Relaxed point defects in Ni3Rh2 (Immm)

Each is one defect in a periodic cell, named by the atoms that it adds and removes. Nearby atoms may have rearranged, and its site needn't be the most stable one. Unless it was free, the lattice is the bulk crystal's, which may come from another functional.

One interstitial H atom (HNi12Rh8, net moment 17.6 μB), relaxed in r2SCAN with the lattice free:
21
Lattice="5.2354 3.6055 -0.0004 0.0009 -7.2124 0.001 1.309 -1.8023 -6.4601" pbc="T T T"
Ni 1.309 -8.968 -6.455
Ni 1.309 -5.438 -6.459
Ni 3.927 -5.4 -6.457
H 1.308 -3.597 -6.457
Ni 3.926 -1.794 -6.457
Rh 2.616 -7.203 -5.121
Rh 2.639 -3.598 -5.098
Rh 5.237 -3.594 -5.124
Rh 5.213 0.005 -5.099
Ni 1.311 -5.408 -3.853
Ni 3.93 -5.401 -3.866
Ni 1.305 -1.786 -3.863
Ni 3.924 -1.795 -3.859
Ni 2.614 -3.597 -2.588
Ni 5.233 -3.59 -2.6
Ni 2.619 0.009 -2.596
Ni 5.239 0.001 -2.592
Rh 1.33 -1.791 -1.355
Rh 3.904 1.812 -1.357
Rh 1.307 -5.404 -1.33
Rh 3.928 -1.795 -1.332
